Relaxed structures from a DFT study of an adlayer of CN on Al-terminated Al3Ta(110)

They can include metastable forms and reference structures, such as a clean host or a free molecule. Learned potentials proposed many of the starting structures, and made any amorphous part.

A slab (Al66C6N6Ta18), relaxed in rev-vdW-DF2 with the first 48 atoms held:
96
Lattice="10.8783 0 0 -2.7196 12.8247 0 0 0 25" pbc="T T F"
Al 1.36 2.138 6
Al 4.079 2.138 6
Al 6.799 2.138 6
Al 9.518 2.138 6
Al -1.36 6.412 6
Al 1.36 6.412 6
Al 4.079 6.412 6
Al 6.799 6.412 6
Al -1.36 10.687 6
Al 1.36 10.687 6
Al 4.079 10.687 6
Al 6.799 10.687 6
Al 0 0 7.36
Ta 2.72 0 7.36
Al 5.439 0 7.36
Ta 8.159 0 7.36
Ta 0 4.275 7.36
Al 2.72 4.275 7.36
Ta 5.439 4.275 7.36
Al 8.159 4.275 7.36
Al 0 8.55 7.36
Ta 2.72 8.55 7.36
Al 5.439 8.55 7.36
Ta 8.159 8.55 7.36
Al 1.36 2.138 8.72
Al 4.079 2.138 8.72
Al 6.799 2.138 8.72
Al 9.518 2.138 8.72
Al -1.36 6.412 8.72
Al 1.36 6.412 8.72
Al 4.079 6.412 8.72
Al 6.799 6.412 8.72
Al -1.36 10.687 8.72
Al 1.36 10.687 8.72
Al 4.079 10.687 8.72
Al 6.799 10.687 8.72
Ta 0 0 10.079
Al 2.72 0 10.079
Ta 5.439 0 10.079
Al 8.159 0 10.079
Al 0 4.275 10.079
Ta 2.72 4.275 10.079
Al 5.439 4.275 10.079
Ta 8.159 4.275 10.079
Ta 0 8.55 10.079
Al 2.72 8.55 10.079
Ta 5.439 8.55 10.079
Al 8.159 8.55 10.079
Al 4.073 2.13 11.411
Al 6.814 2.138 11.448
Al 9.525 2.139 11.448
Al -1.364 6.434 11.431
Al 1.378 6.414 11.441
Al 4.078 6.402 11.441
Al 6.806 6.421 11.443
Al -1.338 10.672 11.415
Al 1.362 10.693 11.414
Al 4.076 10.687 11.432
Al 6.771 10.653 11.398
Al 1.348 2.148 11.525
Ta 5.464 4.259 12.709
Ta 2.661 0.012 12.814
Al 2.749 4.201 12.839
Ta -0.006 4.313 12.775
Ta 2.717 8.574 12.775
Ta 8.162 8.616 12.782
Al 8.124 12.578 12.802
Ta 5.444 12.818 12.785
Al 8.161 4.312 12.868
Al 5.429 0.01 13.052
Al 0.009 8.54 13.076
Al 5.426 8.498 13.088
Al 4.087 2.119 14.127
Al 9.773 2.196 14.127
Al 1.221 6.319 14.15
Al 1.386 10.712 14.075
Al 4.06 10.684 14.093
C 1.394 0.835 14.174
Al 6.668 2.367 14.191
Al 4.195 6.194 14.17
Al 6.693 6.25 14.186
Al -1.291 6.325 14.161
Al -1.226 10.649 14.223
Al 6.663 10.668 14.178
C 8.179 0.91 14.582
C 2.75 7.698 14.594
C 8.119 7.785 14.613
N 0.537 1.445 14.904
Al 1.158 3.297 14.916
N 8.206 1.883 15.404
N 2.729 6.738 15.435
N 8.128 6.837 15.469
C 7.929 10.908 15.733
C 3.223 2.741 15.815
N -1.847 10.925 16.174
N 2.348 3.236 16.458

A slab (Al66C8N8Ta18), relaxed in rev-vdW-DF2 with the first 48 atoms held:
100
Lattice="10.8783 0 0 -2.7196 12.8247 0 0 0 25" pbc="T T F"
Al 1.36 2.138 6
Al 4.079 2.138 6
Al 6.799 2.138 6
Al 9.518 2.138 6
Al -1.36 6.412 6
Al 1.36 6.412 6
Al 4.079 6.412 6
Al 6.799 6.412 6
Al -1.36 10.687 6
Al 1.36 10.687 6
Al 4.079 10.687 6
Al 6.799 10.687 6
Al 0 0 7.36
Ta 2.72 0 7.36
Al 5.439 0 7.36
Ta 8.159 0 7.36
Ta 0 4.275 7.36
Al 2.72 4.275 7.36
Ta 5.439 4.275 7.36
Al 8.159 4.275 7.36
Al 0 8.55 7.36
Ta 2.72 8.55 7.36
Al 5.439 8.55 7.36
Ta 8.159 8.55 7.36
Al 1.36 2.138 8.72
Al 4.079 2.138 8.72
Al 6.799 2.138 8.72
Al 9.518 2.138 8.72
Al -1.36 6.412 8.72
Al 1.36 6.412 8.72
Al 4.079 6.412 8.72
Al 6.799 6.412 8.72
Al -1.36 10.687 8.72
Al 1.36 10.687 8.72
Al 4.079 10.687 8.72
Al 6.799 10.687 8.72
Ta 0 0 10.079
Al 2.72 0 10.079
Ta 5.439 0 10.079
Al 8.159 0 10.079
Al 0 4.275 10.079
Ta 2.72 4.275 10.079
Al 5.439 4.275 10.079
Ta 8.159 4.275 10.079
Ta 0 8.55 10.079
Al 2.72 8.55 10.079
Ta 5.439 8.55 10.079
Al 8.159 8.55 10.079
Al 1.358 6.426 11.297
Al 4.077 2.11 11.402
Al 9.573 2.137 11.436
Al 6.8 6.431 11.44
Al -1.326 10.653 11.4
Al 1.357 10.682 11.392
Al 6.742 10.673 11.369
Al 6.859 2.108 11.486
Al 1.354 2.155 11.547
Al 4.057 6.405 11.543
Al 9.508 6.408 11.525
Al 4.058 10.69 11.476
Ta 2.665 8.58 12.659
Ta 5.507 4.294 12.812
Ta 0.141 4.375 12.846
Al 5.369 8.59 12.828
Ta 8.091 8.628 12.759
Al 8.154 12.458 12.78
Ta -0.053 12.814 12.801
Al 2.802 4.13 12.938
Ta 5.471 12.794 12.86
Al 8.198 4.26 12.977
Al -0.037 8.441 13.022
Al 2.716 12.778 13.08
Al 1.615 6.49 13.797
Al 1.342 10.641 14.03
Al 9.765 1.7 14.141
Al 4.103 2.025 14.126
C 1.44 0.791 14.175
Al 6.899 6.46 14.191
Al -1.232 10.594 14.249
Al 6.646 10.597 14.222
Al 6.647 2.336 14.276
C 5.006 5.516 14.337
Al 4.013 10.538 14.273
C 9.492 3.61 14.362
C 8.578 7.694 14.434
C 7.875 0.682 14.814
N 0.619 1.441 14.934
Al 1.173 3.23 15.134
N 5.108 6.527 15.125
Al 3.685 7.835 15.05
N -0.433 4.22 15.198
Al -0.541 6.063 15.255
N 8.614 6.776 15.343
N 7.541 1.376 15.773
C 3.324 2.682 15.843
C 7.929 10.864 15.766
N -1.842 10.879 16.197
N 0.985 6.705 16.338
C 2.112 7.087 16.257
N 2.505 3.206 16.532

A slab (Al66C8N8Ta18), relaxed in rev-vdW-DF2 with the first 48 atoms held:
100
Lattice="10.8783 0 0 -2.7196 12.8247 0 0 0 25" pbc="T T F"
Al 1.36 2.138 6
Al 4.079 2.138 6
Al 6.799 2.138 6
Al 9.518 2.138 6
Al -1.36 6.412 6
Al 1.36 6.412 6
Al 4.079 6.412 6
Al 6.799 6.412 6
Al -1.36 10.687 6
Al 1.36 10.687 6
Al 4.079 10.687 6
Al 6.799 10.687 6
Al 0 0 7.36
Ta 2.72 0 7.36
Al 5.439 0 7.36
Ta 8.159 0 7.36
Ta 0 4.275 7.36
Al 2.72 4.275 7.36
Ta 5.439 4.275 7.36
Al 8.159 4.275 7.36
Al 0 8.55 7.36
Ta 2.72 8.55 7.36
Al 5.439 8.55 7.36
Ta 8.159 8.55 7.36
Al 1.36 2.138 8.72
Al 4.079 2.138 8.72
Al 6.799 2.138 8.72
Al 9.518 2.138 8.72
Al -1.36 6.412 8.72
Al 1.36 6.412 8.72
Al 4.079 6.412 8.72
Al 6.799 6.412 8.72
Al -1.36 10.687 8.72
Al 1.36 10.687 8.72
Al 4.079 10.687 8.72
Al 6.799 10.687 8.72
Ta 0 0 10.079
Al 2.72 0 10.079
Ta 5.439 0 10.079
Al 8.159 0 10.079
Al 0 4.275 10.079
Ta 2.72 4.275 10.079
Al 5.439 4.275 10.079
Ta 8.159 4.275 10.079
Ta 0 8.55 10.079
Al 2.72 8.55 10.079
Ta 5.439 8.55 10.079
Al 8.159 8.55 10.079
Al 4.088 2.14 11.423
Al 6.819 2.14 11.442
Al 1.381 6.384 11.404
Al 4.107 6.398 11.421
Al 6.807 6.427 11.421
Al -1.305 10.674 11.448
Al 4.048 10.66 11.413
Al 6.768 10.664 11.373
Al 9.538 2.135 11.454
Al 1.355 2.169 11.537
Al 9.476 6.383 11.464
Al 1.358 10.681 11.528
Ta 5.508 4.28 12.723
Ta 2.654 0.033 12.828
Ta 0.007 4.344 12.823
Al 8.172 4.279 12.836
Al -0.072 8.237 12.822
Ta 2.659 8.538 12.805
Ta 8.139 8.615 12.757
Al 8.127 12.55 12.793
Ta 5.456 12.793 12.795
Al 2.804 4.23 12.902
Al 2.737 12.8 12.904
Al 5.393 8.514 13.075
Al 4.106 2.131 14.142
Al 9.811 2.178 14.126
Al 6.727 6.295 14.113
Al 4.123 6.363 14.089
Al 6.683 10.638 14.119
Al 4.048 10.674 14.147
C 1.377 0.815 14.192
Al 6.68 2.339 14.186
Al 1.553 6.398 14.196
C 1.392 9.245 14.205
Al -1.188 10.439 14.261
C 8.445 7.538 14.413
C 8.206 0.902 14.584
Al 1.205 11.634 14.782
N 0.536 1.425 14.933
Al 1.27 3.23 14.87
Al -1.042 5.412 14.969
N 0.543 9.831 14.977
N 8.356 6.58 15.253
N 8.238 1.878 15.401
C 7.879 10.901 15.728
C 3.249 2.7 15.861
C 2.818 11.394 15.944
C 0.706 6.415 16.047
N -1.887 11.026 16.113
N 3.867 10.91 16.224
N 2.362 3.2 16.489
N -0.13 5.935 16.738

A slab (Al66C8N8Ta18), relaxed in rev-vdW-DF2 with the first 48 atoms held:
100
Lattice="10.8783 0 0 -2.7196 12.8247 0 0 0 25" pbc="T T F"
Al 1.36 2.138 6
Al 4.079 2.138 6
Al 6.799 2.138 6
Al 9.518 2.138 6
Al -1.36 6.412 6
Al 1.36 6.412 6
Al 4.079 6.412 6
Al 6.799 6.412 6
Al -1.36 10.687 6
Al 1.36 10.687 6
Al 4.079 10.687 6
Al 6.799 10.687 6
Al 0 0 7.36
Ta 2.72 0 7.36
Al 5.439 0 7.36
Ta 8.159 0 7.36
Ta 0 4.275 7.36
Al 2.72 4.275 7.36
Ta 5.439 4.275 7.36
Al 8.159 4.275 7.36
Al 0 8.55 7.36
Ta 2.72 8.55 7.36
Al 5.439 8.55 7.36
Ta 8.159 8.55 7.36
Al 1.36 2.138 8.72
Al 4.079 2.138 8.72
Al 6.799 2.138 8.72
Al 9.518 2.138 8.72
Al -1.36 6.412 8.72
Al 1.36 6.412 8.72
Al 4.079 6.412 8.72
Al 6.799 6.412 8.72
Al -1.36 10.687 8.72
Al 1.36 10.687 8.72
Al 4.079 10.687 8.72
Al 6.799 10.687 8.72
Ta 0 0 10.079
Al 2.72 0 10.079
Ta 5.439 0 10.079
Al 8.159 0 10.079
Al 0 4.275 10.079
Ta 2.72 4.275 10.079
Al 5.439 4.275 10.079
Ta 8.159 4.275 10.079
Ta 0 8.55 10.079
Al 2.72 8.55 10.079
Ta 5.439 8.55 10.079
Al 8.159 8.55 10.079
Al 4.066 2.138 11.424
Al 6.83 2.124 11.425
Al 9.539 2.128 11.447
Al 1.39 6.382 11.433
Al 4.112 6.402 11.444
Al 6.806 6.423 11.436
Al 9.487 6.394 11.436
Al 4.049 10.673 11.404
Al 6.773 10.662 11.38
Al 1.347 2.161 11.522
Al -1.311 10.671 11.45
Al 1.354 10.684 11.522
Ta -0.023 4.275 12.723
Ta 2.635 0.043 12.83
Ta 5.498 4.274 12.824
Ta 2.691 8.599 12.768
Ta 8.15 8.607 12.793
Al 8.114 12.563 12.798
Ta 5.441 12.801 12.782
Al 2.733 4.272 12.876
Al 8.189 4.265 12.881
Al -0.02 8.266 12.888
Al 2.708 12.759 12.913
Al 5.405 8.535 12.993
Al 4.08 2.098 14.131
Al 6.66 2.209 14.147
Al 9.784 2.201 14.131
Al 4.085 10.667 14.125
Al 6.682 10.651 14.141
C 1.372 0.87 14.192
Al 1.41 6.375 14.168
Al 6.797 6.448 14.152
Al 3.912 6.593 14.229
C 1.461 9.375 14.158
Al -1.184 10.478 14.212
Al -1.083 6.107 14.331
C 8.23 0.875 14.586
C 8.364 7.763 14.603
C 5.33 5.038 14.712
N 0.539 1.476 14.936
Al 1.165 3.35 14.894
N 0.575 9.901 14.919
Al 1.069 11.768 14.924
N 8.227 1.845 15.409
N 8.368 6.804 15.452
N 5.266 5.96 15.569
C 7.93 10.934 15.699
C 3.22 2.811 15.778
C 3.206 11.306 15.805
N -1.841 11.053 16.103
N 2.364 3.328 16.433
N 2.31 11.79 16.425

A slab (Al66C10N10Ta18), relaxed in rev-vdW-DF2 with the first 48 atoms held:
104
Lattice="10.8783 0 0 -2.7196 12.8247 0 0 0 25" pbc="T T F"
Al 1.36 2.138 6
Al 4.079 2.138 6
Al 6.799 2.138 6
Al 9.518 2.138 6
Al -1.36 6.412 6
Al 1.36 6.412 6
Al 4.079 6.412 6
Al 6.799 6.412 6
Al -1.36 10.687 6
Al 1.36 10.687 6
Al 4.079 10.687 6
Al 6.799 10.687 6
Al 0 0 7.36
Ta 2.72 0 7.36
Al 5.439 0 7.36
Ta 8.159 0 7.36
Ta 0 4.275 7.36
Al 2.72 4.275 7.36
Ta 5.439 4.275 7.36
Al 8.159 4.275 7.36
Al 0 8.55 7.36
Ta 2.72 8.55 7.36
Al 5.439 8.55 7.36
Ta 8.159 8.55 7.36
Al 1.36 2.138 8.72
Al 4.079 2.138 8.72
Al 6.799 2.138 8.72
Al 9.518 2.138 8.72
Al -1.36 6.412 8.72
Al 1.36 6.412 8.72
Al 4.079 6.412 8.72
Al 6.799 6.412 8.72
Al -1.36 10.687 8.72
Al 1.36 10.687 8.72
Al 4.079 10.687 8.72
Al 6.799 10.687 8.72
Ta 0 0 10.079
Al 2.72 0 10.079
Ta 5.439 0 10.079
Al 8.159 0 10.079
Al 0 4.275 10.079
Ta 2.72 4.275 10.079
Al 5.439 4.275 10.079
Ta 8.159 4.275 10.079
Ta 0 8.55 10.079
Al 2.72 8.55 10.079
Ta 5.439 8.55 10.079
Al 8.159 8.55 10.079
Al 1.395 6.41 11.287
Al 4.1 2.107 11.394
Al 9.57 2.148 11.444
Al 9.434 6.341 11.412
Al 6.78 6.425 11.449
Al -1.288 10.645 11.43
Al 4.054 10.691 11.422
Al 6.765 10.672 11.364
Al 6.867 2.123 11.478
Al 1.331 2.157 11.51
Al 1.359 10.686 11.52
Al 4.081 6.378 11.556
Ta 8.123 8.605 12.742
Ta 2.656 0.026 12.81
Ta 5.512 4.279 12.808
Ta 0.15 4.444 12.833
Ta 2.676 8.601 12.771
Al 8.16 12.486 12.764
Ta 5.492 12.814 12.836
Al 2.793 3.967 12.899
Al -0.076 7.887 12.934
Al 5.404 8.571 12.914
Al 2.739 12.794 12.92
Al 8.202 4.255 12.985
Al 1.928 6.28 13.847
C 1.346 9.307 14.106
C 1.436 0.839 14.183
Al 9.771 1.694 14.168
Al 4.128 2.021 14.151
Al 6.942 6.441 14.205
Al -1.228 10.405 14.181
Al 6.692 10.606 14.154
Al 4.098 10.658 14.16
Al 6.658 2.331 14.265
C 9.5 3.594 14.364
C 5.043 5.463 14.384
C 8.6 7.717 14.44
C 7.881 0.679 14.787
N 0.487 9.837 14.883
Al 1.061 11.69 14.883
N 0.634 1.479 14.951
Al 1.18 3.284 15.127
N -0.441 4.255 15.166
N 5.196 6.449 15.182
Al 3.713 7.703 15.196
Al -0.538 6.093 15.273
N 8.61 6.793 15.348
C 7.943 10.916 15.703
N 7.537 1.353 15.758
C 3.137 11.236 15.798
C 3.329 2.695 15.854
C 2.103 6.818 16
N -1.828 11.059 16.099
N 0.921 6.758 16.303
N 2.23 11.674 16.439
N 2.51 3.233 16.53

A slab (Al66C10N10Ta18), relaxed in rev-vdW-DF2 with the first 48 atoms held:
104
Lattice="10.8783 0 0 -2.7196 12.8247 0 0 0 25" pbc="T T F"
Al 1.36 2.138 6
Al 4.079 2.138 6
Al 6.799 2.138 6
Al 9.518 2.138 6
Al -1.36 6.412 6
Al 1.36 6.412 6
Al 4.079 6.412 6
Al 6.799 6.412 6
Al -1.36 10.687 6
Al 1.36 10.687 6
Al 4.079 10.687 6
Al 6.799 10.687 6
Al 0 0 7.36
Ta 2.72 0 7.36
Al 5.439 0 7.36
Ta 8.159 0 7.36
Ta 0 4.275 7.36
Al 2.72 4.275 7.36
Ta 5.439 4.275 7.36
Al 8.159 4.275 7.36
Al 0 8.55 7.36
Ta 2.72 8.55 7.36
Al 5.439 8.55 7.36
Ta 8.159 8.55 7.36
Al 1.36 2.138 8.72
Al 4.079 2.138 8.72
Al 6.799 2.138 8.72
Al 9.518 2.138 8.72
Al -1.36 6.412 8.72
Al 1.36 6.412 8.72
Al 4.079 6.412 8.72
Al 6.799 6.412 8.72
Al -1.36 10.687 8.72
Al 1.36 10.687 8.72
Al 4.079 10.687 8.72
Al 6.799 10.687 8.72
Ta 0 0 10.079
Al 2.72 0 10.079
Ta 5.439 0 10.079
Al 8.159 0 10.079
Al 0 4.275 10.079
Ta 2.72 4.275 10.079
Al 5.439 4.275 10.079
Ta 8.159 4.275 10.079
Ta 0 8.55 10.079
Al 2.72 8.55 10.079
Ta 5.439 8.55 10.079
Al 8.159 8.55 10.079
Al 1.351 6.378 11.38
Al 4.092 6.38 11.403
Al 4.08 10.625 11.404
Al 6.784 10.648 11.351
Al -1.27 10.698 11.413
Al 9.529 2.121 11.472
Al 4.095 2.154 11.503
Al 6.793 6.442 11.536
Al 9.463 6.4 11.493
Al 1.358 10.649 11.475
Al 1.343 2.17 11.562
Al 6.812 2.168 11.571
Ta 8.177 8.689 12.71
Ta 5.426 12.727 12.74
Ta 5.41 4.339 12.773
Ta -0.063 4.374 12.847
Al 8.102 4.364 12.823
Al -0.055 8.309 12.799
Ta 2.684 8.518 12.781
Al 8.16 12.443 12.77
Al 2.719 12.587 12.784
Ta 2.698 0.059 12.854
Al 2.701 4.197 13.013
Al 5.462 8.42 13.023
Al 1.453 6.436 14.09
Al 4.022 6.42 14.119
Al 6.706 10.604 14.127
C 1.387 0.826 14.178
C 6.999 0.756 14.161
Al 9.597 1.511 14.199
Al 4.493 2.119 14.229
C 1.483 9.306 14.2
Al 4.1 10.547 14.18
C 7.979 7.512 14.283
Al -1.123 10.428 14.257
C 9.08 3.356 14.555
Al 7.046 3.163 14.816
Al -1.14 5.944 14.814
N 0.531 1.433 14.916
Al 1.219 11.737 14.866
N 6.253 1.43 14.956
N 0.649 9.9 14.964
Al 0.891 3.286 15.108
Al 6.4 5.528 15.14
N -0.782 4.142 15.174
N 7.999 6.583 15.164
C 7.926 10.85 15.733
N 3.605 2.594 15.935
C 2.873 11.379 15.932
N 0.173 6.748 15.956
C 4.63 6.496 16.063
N -1.836 10.989 16.104
C 2.568 3.096 16.171
N 3.885 10.82 16.211
C 1.24 6.885 16.469
N 5.467 6.157 16.837

A slab (Al66C10N10Ta18), relaxed in rev-vdW-DF2 with the first 48 atoms held:
104
Lattice="10.8783 0 0 -2.7196 12.8247 0 0 0 25" pbc="T T F"
Al 1.36 2.138 6
Al 4.079 2.138 6
Al 6.799 2.138 6
Al 9.518 2.138 6
Al -1.36 6.412 6
Al 1.36 6.412 6
Al 4.079 6.412 6
Al 6.799 6.412 6
Al -1.36 10.687 6
Al 1.36 10.687 6
Al 4.079 10.687 6
Al 6.799 10.687 6
Al 0 0 7.36
Ta 2.72 0 7.36
Al 5.439 0 7.36
Ta 8.159 0 7.36
Ta 0 4.275 7.36
Al 2.72 4.275 7.36
Ta 5.439 4.275 7.36
Al 8.159 4.275 7.36
Al 0 8.55 7.36
Ta 2.72 8.55 7.36
Al 5.439 8.55 7.36
Ta 8.159 8.55 7.36
Al 1.36 2.138 8.72
Al 4.079 2.138 8.72
Al 6.799 2.138 8.72
Al 9.518 2.138 8.72
Al -1.36 6.412 8.72
Al 1.36 6.412 8.72
Al 4.079 6.412 8.72
Al 6.799 6.412 8.72
Al -1.36 10.687 8.72
Al 1.36 10.687 8.72
Al 4.079 10.687 8.72
Al 6.799 10.687 8.72
Ta 0 0 10.079
Al 2.72 0 10.079
Ta 5.439 0 10.079
Al 8.159 0 10.079
Al 0 4.275 10.079
Ta 2.72 4.275 10.079
Al 5.439 4.275 10.079
Ta 8.159 4.275 10.079
Ta 0 8.55 10.079
Al 2.72 8.55 10.079
Ta 5.439 8.55 10.079
Al 8.159 8.55 10.079
Al 1.385 6.408 11.287
Al 4.096 2.11 11.393
Al 9.576 2.147 11.446
Al 9.436 6.34 11.428
Al -1.282 10.643 11.437
Al 4.059 10.686 11.412
Al 6.771 10.676 11.355
Al 6.873 2.127 11.477
Al 1.335 2.155 11.512
Al 6.777 6.429 11.452
Al 1.363 10.687 11.512
Al 4.081 6.377 11.556
Ta 2.661 0.02 12.801
Ta 5.518 4.272 12.806
Ta 0.142 4.423 12.828
Ta 2.677 8.595 12.78
Ta 8.119 8.622 12.756
Al 8.171 12.487 12.755
Ta 5.504 12.808 12.834
Al 2.795 3.972 12.909
Al -0.08 7.949 12.908
Al 5.396 8.596 12.922
Al 2.765 12.823 12.892
Al 8.207 4.255 12.992
Al 1.859 6.271 13.839
C 1.36 9.269 14.142
Al 6.686 10.629 14.125
C 1.444 0.819 14.185
Al 9.777 1.675 14.173
Al 4.125 2.005 14.152
Al 6.946 6.441 14.203
Al -1.19 10.447 14.232
Al 4.056 10.707 14.16
Al 6.661 2.34 14.272
C 9.491 3.568 14.374
C 5.059 5.435 14.393
C 8.599 7.728 14.45
Al 1.246 11.602 14.724
C 7.877 0.676 14.781
N 0.512 9.81 14.928
N 0.639 1.457 14.954
Al 1.176 3.265 15.123
Al 3.699 7.594 15.114
N -0.45 4.232 15.172
N 5.215 6.415 15.205
Al -0.551 6.07 15.252
N 8.612 6.792 15.345
C 7.891 10.899 15.723
N 7.524 1.344 15.753
C 3.329 2.687 15.852
C 2.806 11.326 15.941
C 2.104 6.813 16.017
N -1.872 11.032 16.1
N 3.842 10.815 16.242
N 0.916 6.733 16.279
N 2.508 3.225 16.527

A slab (Al66C10N10Ta18), relaxed in rev-vdW-DF2 with the first 48 atoms held:
104
Lattice="10.8783 0 0 -2.7196 12.8247 0 0 0 25" pbc="T T F"
Al 1.36 2.138 6
Al 4.079 2.138 6
Al 6.799 2.138 6
Al 9.518 2.138 6
Al -1.36 6.412 6
Al 1.36 6.412 6
Al 4.079 6.412 6
Al 6.799 6.412 6
Al -1.36 10.687 6
Al 1.36 10.687 6
Al 4.079 10.687 6
Al 6.799 10.687 6
Al 0 0 7.36
Ta 2.72 0 7.36
Al 5.439 0 7.36
Ta 8.159 0 7.36
Ta 0 4.275 7.36
Al 2.72 4.275 7.36
Ta 5.439 4.275 7.36
Al 8.159 4.275 7.36
Al 0 8.55 7.36
Ta 2.72 8.55 7.36
Al 5.439 8.55 7.36
Ta 8.159 8.55 7.36
Al 1.36 2.138 8.72
Al 4.079 2.138 8.72
Al 6.799 2.138 8.72
Al 9.518 2.138 8.72
Al -1.36 6.412 8.72
Al 1.36 6.412 8.72
Al 4.079 6.412 8.72
Al 6.799 6.412 8.72
Al -1.36 10.687 8.72
Al 1.36 10.687 8.72
Al 4.079 10.687 8.72
Al 6.799 10.687 8.72
Ta 0 0 10.079
Al 2.72 0 10.079
Ta 5.439 0 10.079
Al 8.159 0 10.079
Al 0 4.275 10.079
Ta 2.72 4.275 10.079
Al 5.439 4.275 10.079
Ta 8.159 4.275 10.079
Ta 0 8.55 10.079
Al 2.72 8.55 10.079
Ta 5.439 8.55 10.079
Al 8.159 8.55 10.079
Al 4.07 2.134 11.419
Al 6.86 2.122 11.43
Al 1.387 6.384 11.372
Al 4.111 6.387 11.416
Al 6.791 6.429 11.441
Al -1.299 10.682 11.448
Al 4.065 10.675 11.409
Al 6.765 10.697 11.366
Al 9.572 2.116 11.529
Al 1.358 2.182 11.547
Al 9.447 6.341 11.501
Al 1.362 10.677 11.523
Ta 8.147 8.655 12.739
Al 8.112 12.623 12.74
Ta 5.442 12.775 12.678
Ta 2.666 0.025 12.822
Ta 5.496 4.243 12.837
Ta 0.068 4.391 12.846
Al -0.064 8.181 12.811
Ta 2.685 8.537 12.776
Al 8.192 4.168 12.945
Al 2.765 12.764 12.912
Al 2.761 4.195 12.997
Al 5.422 8.588 12.975
Al 4.191 2.063 14.107
Al 1.601 6.398 14.111
Al 4.122 6.539 14.104
Al 6.977 6.505 14.137
Al 6.667 10.721 14.101
C 1.381 0.686 14.229
Al 6.83 2.012 14.162
C 9.487 3.205 14.2
C 1.403 9.243 14.159
Al -1.171 10.477 14.235
Al 4.06 10.716 14.152
C 8.644 7.739 14.412
Al 9.494 1.26 14.6
C 5.521 5.048 14.711
Al 1.244 11.621 14.77
N 0.543 9.82 14.921
N 0.535 1.226 15.025
Al 1.058 3.047 15.03
N -0.602 3.933 15.101
Al -0.817 5.729 15.281
N 8.581 6.795 15.294
N 5.508 6.028 15.511
C 7.89 10.864 15.712
C 3.296 2.623 15.811
C 2.814 11.335 15.976
C 8.144 1.595 16.128
C 1.049 6.502 16.062
N -1.874 10.976 16.095
N 7.055 2.054 16.223
N 3.861 10.844 16.251
N 2.395 3.068 16.442
N 0.265 6.198 16.904

A slab (Al66C12N12Ta18), relaxed in rev-vdW-DF2 with the first 48 atoms held:
108
Lattice="10.8783 0 0 -2.7196 12.8247 0 0 0 25" pbc="T T F"
Al 1.36 2.138 6
Al 4.079 2.138 6
Al 6.799 2.138 6
Al 9.518 2.138 6
Al -1.36 6.412 6
Al 1.36 6.412 6
Al 4.079 6.412 6
Al 6.799 6.412 6
Al -1.36 10.687 6
Al 1.36 10.687 6
Al 4.079 10.687 6
Al 6.799 10.687 6
Al 0 0 7.36
Ta 2.72 0 7.36
Al 5.439 0 7.36
Ta 8.159 0 7.36
Ta 0 4.275 7.36
Al 2.72 4.275 7.36
Ta 5.439 4.275 7.36
Al 8.159 4.275 7.36
Al 0 8.55 7.36
Ta 2.72 8.55 7.36
Al 5.439 8.55 7.36
Ta 8.159 8.55 7.36
Al 1.36 2.138 8.72
Al 4.079 2.138 8.72
Al 6.799 2.138 8.72
Al 9.518 2.138 8.72
Al -1.36 6.412 8.72
Al 1.36 6.412 8.72
Al 4.079 6.412 8.72
Al 6.799 6.412 8.72
Al -1.36 10.687 8.72
Al 1.36 10.687 8.72
Al 4.079 10.687 8.72
Al 6.799 10.687 8.72
Ta 0 0 10.079
Al 2.72 0 10.079
Ta 5.439 0 10.079
Al 8.159 0 10.079
Al 0 4.275 10.079
Ta 2.72 4.275 10.079
Al 5.439 4.275 10.079
Ta 8.159 4.275 10.079
Ta 0 8.55 10.079
Al 2.72 8.55 10.079
Ta 5.439 8.55 10.079
Al 8.159 8.55 10.079
Al 4.023 2.099 11.432
Al 6.779 2.158 11.425
Al 6.746 6.383 11.425
Al -1.361 6.455 11.409
Al -1.412 10.659 11.42
Al 1.364 10.738 11.397
Al 4.101 10.726 11.423
Al 1.379 2.181 11.517
Al 9.511 2.194 11.456
Al 4.114 6.439 11.5
Al 1.35 6.486 11.451
Al 6.838 10.707 11.514
Al 8.18 4.462 12.727
Al 0.083 8.795 12.747
Al 5.509 0.092 12.756
Ta 5.357 4.125 12.79
Ta 8.125 8.387 12.8
Al 5.501 8.834 12.837
Ta -0.095 12.705 12.781
Ta 8.227 0.042 12.875
Al 0.015 0.348 12.889
Ta 0.029 4.368 12.852
Al 2.719 4.664 12.86
Ta 2.819 8.629 12.878
Al 3.675 2.424 14.079
Al 6.509 6.609 14.093
Al -1.658 10.894 14.077
Al 9.115 2.517 14.235
C 1.162 3.387 14.233
Al 1.003 6.817 14.248
C 3.964 7.599 14.225
Al 4.008 10.871 14.206
C 6.666 11.844 14.221
C 7.094 3.732 14.27
C -0.992 8.046 14.267
C 1.61 12.498 14.281
Al 6.597 1.81 14.48
Al 9.378 6.125 14.464
Al 1.341 10.532 14.478
N 3.558 0.694 14.761
N 6.408 4.848 14.757
N -1.703 9.142 14.761
N 1.938 2.68 14.926
N 4.759 6.882 14.893
N 7.477 11.135 14.885
Al 1.79 0.736 15.448
Al 4.609 4.951 15.448
Al 7.401 9.196 15.477
C 10.053 1.806 15.879
C 1.977 6.066 15.855
C 4.812 10.225 15.945
C 5.627 2.404 16.23
N 2.903 5.455 16.242
C 0.234 11.036 16.191
N 0.102 1.202 16.275
C 8.466 6.672 16.256
N 5.742 9.651 16.377
N -0.439 11.944 16.545
N 5.04 3.364 16.596
N 7.877 7.624 16.635
